Relaxed surfaces of MgCdSn2P4 (I-4)

Miller indices refer to the conventional cell with roughly a = 5.9 Å, c = 11.7 Å. A slab's termination, or an adsorbate's site, needn't be the most stable one. Unless it was free, the lattice is the bulk crystal's, which may come from another functional.

A (001) slab (6 Cd, 6 Mg, 24 P and 12 Sn atoms), relaxed in r2SCAN+rVV10 with the first 28 atoms held:
48
Lattice="5.8982 0 0 0 11.7965 0 0 0 31.6246" pbc="T T F"
Mg 0 0 11.517
Sn 2.949 2.949 11.517
Mg 0 5.898 11.517
Sn 2.949 8.847 11.517
P 4.441 1.506 12.938
P 1.458 4.392 12.938
P 4.441 7.404 12.938
P 1.458 10.29 12.938
Cd 2.949 0 14.391
Sn 0 2.949 14.391
Cd 2.949 5.898 14.391
Sn 0 8.847 14.391
P 1.443 1.492 15.844
P 4.455 4.407 15.844
P 1.443 7.39 15.844
P 4.455 10.305 15.844
Sn 0 0 17.265
Mg 2.949 2.949 17.265
Sn 0 5.898 17.265
Mg 2.949 8.847 17.265
P 4.407 1.443 18.686
P 1.492 4.455 18.686
P 4.407 7.341 18.686
P 1.492 10.353 18.686
Sn 2.949 0 20.139
Cd 0 2.949 20.139
Sn 2.949 5.898 20.139
Cd 0 8.847 20.139
P 5.05 0.753 7.109
P 0.794 11.069 7.111
Sn 2.916 0.019 8.499
Sn 2.266 5.278 8.717
Cd 5.505 2.545 8.834
Cd 0.301 9.301 8.86
P 4.343 4.478 10.028
P 1.541 7.368 9.978
P 1.566 1.492 10.092
P 4.269 10.376 10.114
P 1.631 7.4 21.577
P 4.356 10.385 21.588
P 1.579 1.509 21.658
P 4.389 4.497 21.705
Sn 3.747 2.305 22.8
Mg 5.643 6.407 22.848
Mg 0.333 11.428 22.874
Sn 2.987 8.891 23.159
P 0.857 9.618 24.538
P 5.104 8.165 24.552

A (100) slab (4 Cd, 4 Mg, 16 P and 8 Sn atoms), relaxed in r2SCAN+rVV10:
32
Lattice="5.8982 0 0 0 11.4964 0 0 0 26.1424" pbc="T T F"
P 2.333 1.887 7.248
P 3.936 3.386 7.191
Sn 3.429 11.42 8.644
Sn 0.09 2.666 8.684
Mg 3.275 5.204 8.81
Cd 5.397 9.344 9.032
P 4.344 7.2 10.024
P 1.313 4.415 10.074
P 1.608 10.258 10.074
P 4.582 1.384 10.337
Cd 2.948 2.953 11.488
Sn 2.87 8.657 11.542
Sn 5.835 5.836 11.594
Mg 0.142 11.488 11.748
P 1.399 7.276 13.007
P 4.389 10.072 13.049
P 1.55 1.528 13.136
P 4.458 4.324 13.093
Mg 2.807 5.74 14.394
Sn 3.012 0.088 14.548
Sn 0.08 2.909 14.6
Cd 0.002 8.701 14.655
P 4.265 7.132 15.806
P 4.503 1.452 16.118
P 1.341 4.51 16.069
P 1.636 10.163 16.068
Cd 3.45 3.596 17.11
Mg 5.572 10.953 17.332
Sn 5.419 5.671 17.498
Sn 2.859 8.414 17.459
P 0.616 7.635 18.894
P 4.911 9.134 18.952

A (001) slab (3 Cd, 3 Mg, 12 P and 6 Sn atoms), relaxed in r2SCAN+rVV10 with the first 12 atoms held:
24
Lattice="5.8982 0 0 0 5.8982 0 0 0 30.1716" pbc="T T F"
P 1.443 1.492 11.485
P 4.455 4.407 11.485
Cd 2.949 0 12.938
Sn 0 2.949 12.938
P 4.441 1.506 14.391
P 1.458 4.392 14.391
Mg 0 0 15.812
Sn 2.949 2.949 15.812
P 1.506 1.458 17.233
P 4.392 4.441 17.233
Sn 2.949 0 18.686
Cd 0 2.949 18.686
Sn 2.506 0.564 7.036
Cd 0.497 2.629 7.828
P 4.388 1.384 8.584
P 1.683 4.64 8.655
Mg 3.007 2.95 10.053
Sn 5.893 5.862 10.068
P 4.353 1.419 20.151
P 1.547 4.478 20.152
Mg 2.951 2.948 21.643
Sn 0.001 5.898 21.585
P 0.766 2.215 22.825
P 5.136 3.68 22.825

A (110) slab (3 Cd, 3 Mg, 12 P and 6 Sn atoms), relaxed in r2SCAN+rVV10 with the first 8 atoms held:
24
Lattice="7.1019 0 0 -2.2032 6.7514 0 0 0 24.8511" pbc="T T F"
Mg 0 0 11.395
P 0.08 2.531 11.361
Sn 2.449 3.376 11.395
P 2.518 5.89 11.429
Sn 3.551 0 13.48
P 3.579 2.513 13.47
Cd -1.102 3.376 13.48
P -1.033 5.945 13.49
P 2.388 6.01 6.854
P -0.104 2.572 7.138
Sn 6.676 0.146 7.646
Mg 2.197 3.614 7.567
Cd 1.456 6.719 9.192
P 3.629 2.554 9.334
Sn -1.101 3.401 9.29
P -1.01 5.923 9.279
P 2.545 5.883 15.511
Sn 0.003 0.01 15.586
P 0.134 2.527 15.609
Mg 2.536 3.353 15.679
Cd 3.29 0.297 17.227
Sn 5.618 3.531 17.202
P -1.192 5.955 17.744
P 3.508 2.691 17.967

A (211) slab (4 Cd, 4 Mg, 16 P and 8 Sn atoms), relaxed in r2SCAN+rVV10 with the first 12 atoms held:
32
Lattice="7.1019 0 0 -0.2461 10.9524 0 0 0 24.319" pbc="T T F"
Cd 5.754 5.449 10.404
P 3.333 6.242 10.741
Mg 4.653 1.533 11.046
P 2.272 2.343 11.343
Sn 3.305 8.57 11.689
P 0.924 9.32 11.987
Sn 2.203 4.655 12.332
P 6.936 5.423 12.685
Cd 1.102 0.739 12.975
P 5.783 1.533 13.312
Mg 6.856 7.776 13.617
P 4.475 8.586 13.914
Sn 4.806 4.063 7.261
P 2.275 3.847 7.413
P 0.872 0.06 7.978
P 6.665 7.018 8.546
Cd 2.9 10.452 8.552
Mg 1.761 5.922 8.712
Sn 1.077 2.4 9.073
P 5.761 3.033 9.4
Sn -0.153 9.197 9.641
P 4.626 10.107 10.216
Sn 5.763 3.779 14.365
P 3.334 4.691 14.637
Sn 4.51 10.931 14.89
Cd 2.788 7.18 15.169
P 2.443 0.787 15.251
Mg 1.816 3.091 15.872
P 0.55 7.75 16.129
Sn 0.611 10.156 16.21
P 6.541 2.927 16.725
P 6.084 0.781 16.99

A (101) slab (6 Cd, 6 Mg, 24 P and 12 Sn atoms), relaxed in r2SCAN+rVV10 with the first 22 atoms held:
48
Lattice="7.1019 0 0 -2.2032 10.7313 0 0 0 30.1236" pbc="T T F"
Mg 4.653 1.118 11.79
Mg 0 6.484 11.79
P 3.522 3.289 12.438
P -1.13 8.655 12.438
Cd 1.102 2.739 13.102
Cd 3.551 8.105 13.102
P -0.08 4.918 13.778
P 2.369 10.284 13.778
Sn 4.653 4.36 14.414
Sn 0 9.726 14.414
P 1.033 1.115 15.092
P 3.482 6.481 15.092
Sn 5.754 0.615 15.726
Sn 1.102 5.981 15.726
P 4.584 2.751 16.346
P -0.068 8.117 16.346
Mg 2.203 2.236 17.038
Mg 4.653 7.602 17.038
P 1.073 4.407 17.686
P 3.522 9.773 17.686
Cd 5.754 3.857 18.35
Cd 1.102 9.223 18.35
P 6.374 0.959 7.476
Cd 4 1.716 8.31
P 2.498 3.793 8.313
Cd -0.8 7.561 8.397
P 4.453 9.69 8.489
Sn 0.187 2.97 9.034
Sn 2.02 8.491 8.998
P 5.995 5.272 9.665
P 1.144 10.652 9.983
Sn 3.543 4.834 10.385
Sn -1.255 10.35 10.593
P 2.439 7.007 11.051
P -0.121 1.759 11.196
P 2.046 0.665 18.889
P 4.718 6.106 19.06
Sn 2.373 5.431 19.649
Sn 6.86 0.105 19.653
P 1.195 7.561 20.317
P 5.445 2.091 20.462
Sn 2.903 1.64 20.998
Sn -1.124 6.848 21.213
Mg -0.331 3.911 21.585
P 2.177 3.958 21.706
P -1.921 9.383 21.753
Mg 2.021 9.262 21.937
P -0.168 10.506 22.672

A (103) slab (4 Cd, 4 Mg, 16 P and 8 Sn atoms), relaxed in r2SCAN+rVV10 with the first 12 atoms held:
32
Lattice="5.8982 0 0 -2.9491 10.5507 0 0 0 26.8017" pbc="T T F"
Sn 2.949 3.79 11.207
P 1.458 5.775 11.612
Cd 2.949 7.829 12.01
P 1.443 9.872 12.416
Mg 0 1.317 12.814
P 4.441 3.355 13.185
Sn 0 5.356 13.617
P -1.443 7.37 14.041
Sn 0 9.395 14.42
P 1.458 0.829 14.826
Cd 2.949 2.883 15.224
P 1.443 4.926 15.629
P 1.432 6.614 7.415
Sn 2.21 4.22 7.642
P 4.275 0.047 8.213
Sn 2.601 8.472 8.491
Cd -0.291 2.047 9.034
P 4.31 4.245 9.121
Mg 0.013 6.172 9.529
P -1.372 8.242 10.006
Sn 0.023 10.319 10.374
P 1.503 1.756 10.798
Mg 3.02 6.808 16.136
P 1.591 8.934 16.375
Sn 0.077 0.458 16.918
P 4.53 2.445 17.231
Sn 0.019 4.557 17.707
Cd -0.073 9.408 18.122
P 3.821 5.959 18.395
Mg 2.594 2.303 18.833
P 1.17 0.206 19.154
P 2.193 4.773 19.245

A (102) slab (5 Cd, 5 Mg, 20 P and 10 Sn atoms), relaxed in r2SCAN+rVV10 with the first 8 atoms held:
40
Lattice="5.8982 0 0 0 16.4719 0 0 0 22.6698" pbc="T T F"
Mg 2.949 1.9 11.34
P 1.492 3.97 11.307
Sn 2.949 6.018 11.34
Sn 2.949 10.136 11.34
Cd 2.949 14.254 11.34
P 1.443 16.336 11.339
P 1.506 8.076 11.363
P 1.458 12.161 11.35
P 1.321 8.232 6.866
P 1.178 4.066 6.992
P 1.443 12.265 7.039
P 1.35 16.301 7.12
Mg 2.521 6.101 7.531
Cd 2.562 2.078 7.617
Sn 2.553 10.111 7.663
Sn 2.617 14.291 7.794
Sn 0.051 4.036 9.173
Cd 0.088 8.075 9.183
Mg 0.035 12.184 9.237
P 4.456 1.977 9.31
P 4.399 6.039 9.257
P 4.422 10.167 9.291
P 4.544 14.296 9.304
Sn 0.006 16.426 9.253
P 4.482 1.845 13.368
P 4.435 5.993 13.393
P 4.443 10.101 13.38
P 4.439 14.176 13.431
Sn 5.886 16.205 13.407
Cd 0.064 3.939 13.454
Mg 0.055 8.063 13.5
Sn 0.061 12.129 13.509
Sn 2.607 1.852 14.949
Sn 2.55 6.005 15.012
Cd 2.498 10.049 15.068
Mg 2.56 14.109 15.115
P 1.315 16.315 15.549
P 1.455 3.874 15.743
P 1.192 12.124 15.687
P 1.295 7.892 15.752

A (114) slab (5 Cd, 5 Mg, 20 P and 10 Sn atoms), relaxed in r2SCAN+rVV10 with the first 12 atoms held:
40
Lattice="8.3414 0 0 4.1707 10.1302 0 0 0 26.2193" pbc="T T F"
Sn 6.256 6.61 11.93
Cd 10.427 6.61 11.93
P 10.417 9.179 11.923
P 6.266 9.123 11.962
P 4.136 2.343 13.106
P 8.376 2.359 13.094
Mg 4.171 9.958 13.113
Sn 8.341 9.958 13.113
Sn 2.085 3.175 14.296
Cd 6.256 3.175 14.296
P 6.246 5.745 14.29
P 10.437 5.689 14.329
Sn 3.632 2.863 7.034
P 5.983 4.277 7.847
P 2.101 4.826 7.943
P 8.365 8.719 7.922
Mg 8.163 6.136 8.216
P 4.13 8.596 8.155
Sn 4.209 6.11 8.68
P 6.284 2.641 9.326
P 2.171 3.072 9.301
Cd 6.347 9.131 9.383
Sn 10.298 9.051 9.375
Sn 8.297 3.326 10.72
P 8.311 5.822 10.715
Mg 4.265 3.158 10.754
P 4.188 5.611 11.091
P 3.959 9.05 15.431
Sn 4.197 6.547 15.499
Mg 8.294 6.518 15.543
P 8.441 9.062 15.481
Cd 6.178 9.912 16.136
P 6.242 2.103 16.711
P 2.085 2.31 16.706
Sn 10.403 9.613 17.109
Sn 8.226 3.411 17.296
Mg 4.274 3.532 17.358
P 4.474 5.936 17.913
P 8 5.685 18.041
Cd 10.412 6.002 18.093

A (121) slab (4 Cd, 4 Mg, 16 P and 8 Sn atoms), relaxed in r2SCAN+rVV10 with the first 12 atoms held:
32
Lattice="7.1019 0 0 0.2461 10.9524 0 0 0 24.3112" pbc="T T F"
P 1.319 6.305 10.375
Cd 6 5.504 10.694
P 7.28 10.203 10.977
Mg 4.899 9.419 11.337
P 5.931 3.125 11.663
Sn 3.551 2.382 11.979
P 4.818 7.092 12.332
Sn 2.449 6.298 12.622
P 3.522 0.062 12.946
Cd 1.348 10.213 13.265
P 2.381 3.96 13.548
Mg 7.102 3.176 13.908
P 7.016 9.45 7.308
P 6.324 0.656 7.564
P 5.197 5.464 8.125
Sn 5.134 7.864 8.07
Cd 3.977 0.847 8.506
Mg 2.957 4.904 9.087
P 3.58 9.431 9.116
Sn 1.246 8.653 9.415
P 2.414 2.46 9.67
Sn 7.101 1.505 9.945
P 1.161 7.797 14.158
Sn 5.901 6.936 14.653
P 7.086 0.815 14.928
Sn 4.678 0.113 15.236
Cd 4.008 3.625 15.587
P 6.218 4.739 15.728
Mg 2.77 8.312 15.888
P 5.108 8.734 16.296
P 3.482 1.528 16.94
Sn 0.946 1.786 17.086

A (105) slab (5 Cd, 5 Mg, 20 P and 10 Sn atoms), relaxed in r2SCAN+rVV10 with the first 17 atoms held:
40
Lattice="5.8982 0 0 -2.9491 15.8264 0 0 0 26.404" pbc="T T F"
Sn 2.949 1.428 10.939
P 1.443 12.632 11.215
Sn 0 7.967 11.475
P 1.458 3.289 11.739
Mg 2.949 14.506 12.01
P -1.443 9.853 12.299
Cd 2.949 5.219 12.546
P 4.441 0.599 12.787
Sn 0 11.759 13.081
P 1.443 7.137 13.358
Sn 0 2.472 13.617
P -1.492 13.619 13.881
Mg 2.949 9.011 14.152
P 4.455 4.357 14.441
Cd 0 15.55 14.688
P 1.492 10.93 14.929
Sn 0 6.263 15.223
Sn 2.251 2.71 7.353
P 1.374 5.058 7.765
Cd 0.281 0.906 8.687
P 4.212 2.408 8.993
Sn 2.545 6.613 9.21
Sn 0.663 13.933 9.157
P 1.245 8.743 9.382
Mg 0.027 4.154 9.77
P -1.336 15.205 10.159
P 4.47 6.055 10.645
Cd 2.594 10.408 10.693
P 1.441 1.736 15.476
Sn 2.999 12.834 15.833
P 3.757 7.528 16.106
Mg 2.912 3.665 16.377
P 1.556 14.706 16.57
P 2.213 6.154 16.725
Cd -0.156 10.978 16.741
Sn -0.056 0.911 17.381
P -1.863 12.104 17.999
Mg -0.393 14.187 18.073
P 3.657 2.069 18.281
P 2.116 0.704 18.899

A (312) slab (6 Cd, 6 Mg, 24 P and 12 Sn atoms), relaxed in r2SCAN+rVV10 with the first 16 atoms held:
48
Lattice="7.1019 0 0 -2.6954 15.8716 0 0 0 23.7239" pbc="T T F"
Sn 1.102 1.776 10.738
Mg 2.203 5.744 10.738
Cd 3.305 9.712 10.738
Sn 4.406 13.68 10.738
P 5.823 2.468 11.154
P -0.178 6.495 11.162
P 0.884 10.44 11.2
P 2.038 14.381 11.212
Mg 4.653 0.68 12.512
Cd 5.754 4.648 12.512
Sn -0.246 8.616 12.512
Sn 0.856 12.584 12.512
P 2.272 1.431 12.936
P -1.525 13.275 12.928
P 3.333 5.376 12.974
P 4.487 9.317 12.986
P 4.471 0.896 7.27
Sn 2.219 8.432 7.339
P 0.789 12.678 7.346
P 5.516 4.822 7.449
P -0.285 8.652 7.493
Sn 2.692 11.316 7.727
Mg 6.619 0.02 7.8
Cd 0.693 4.174 7.91
Sn 4.754 2.79 8.845
Mg -0.226 10.811 8.848
Cd 1.059 14.773 8.803
Sn 5.775 6.908 8.936
P 3.373 7.53 9.415
P 4.532 11.58 9.382
P -1.427 15.449 9.437
P 2.405 3.543 9.497
Sn 2.141 3.524 14.331
Sn 3.395 7.499 14.339
Mg 4.23 11.467 14.332
Cd -1.475 15.44 14.33
P 5.96 0.386 14.667
P 1.029 8.259 14.674
P -0.27 4.174 14.83
P 1.841 12.369 14.868
Sn 1.473 14.836 15.513
Mg -0.45 6.512 15.663
Cd 0.31 10.508 15.683
P 5.036 9.998 16.296
P 3.227 2.438 16.436
Sn 5.944 2.264 16.465
P 4.675 7.877 16.5
P 2.447 0.428 16.629

A (101) slab (6 Cd, 6 Mg, 24 P and 12 Sn atoms), relaxed in r2SCAN+rVV10 with the first 24 atoms held:
48
Lattice="7.1019 0 0 -2.2032 10.7313 0 0 0 30.7875" pbc="T T F"
Mg 4.653 1.118 11.79
Mg 0 6.484 11.79
P 3.522 3.289 12.438
P -1.13 8.655 12.438
Cd 1.102 2.739 13.102
Cd 3.551 8.105 13.102
P -0.08 4.918 13.778
P 2.369 10.284 13.778
Sn 4.653 4.36 14.414
Sn 0 9.726 14.414
P 1.033 1.115 15.092
P 3.482 6.481 15.092
Sn 5.754 0.615 15.726
Sn 1.102 5.981 15.726
P 4.584 2.751 16.346
P -0.068 8.117 16.346
Mg 2.203 2.236 17.038
Mg 4.653 7.602 17.038
P 1.073 4.407 17.686
P 3.522 9.773 17.686
Cd 5.754 3.857 18.35
Cd 1.102 9.223 18.35
P 2.123 0.671 19.026
P 4.572 6.036 19.026
P 6.333 1.31 7.567
P 4.667 10.035 8.219
Cd 3.951 1.897 8.264
P 2.443 3.89 8.394
Sn 0.155 3.135 9.25
P -1.033 5.355 9.645
Sn 2.779 8.9 9.584
P 1.169 10.724 9.862
Sn 3.745 4.792 10.375
Sn -1.195 10.284 10.53
P 2.457 6.931 11.038
P -0.07 1.648 11.245
Sn 6.875 0.067 19.653
Sn 2.24 5.477 19.68
P 0.961 7.568 20.327
P 5.636 2.178 20.37
Sn 3.204 1.793 21.056
Sn -1.316 6.684 21.152
P 4.558 8.986 21.532
Mg -0.217 3.896 21.667
P 2.268 4.043 21.759
Mg 2.096 9.132 21.922
Cd -0.867 10.2 22.778
P 3.485 0.432 23.173
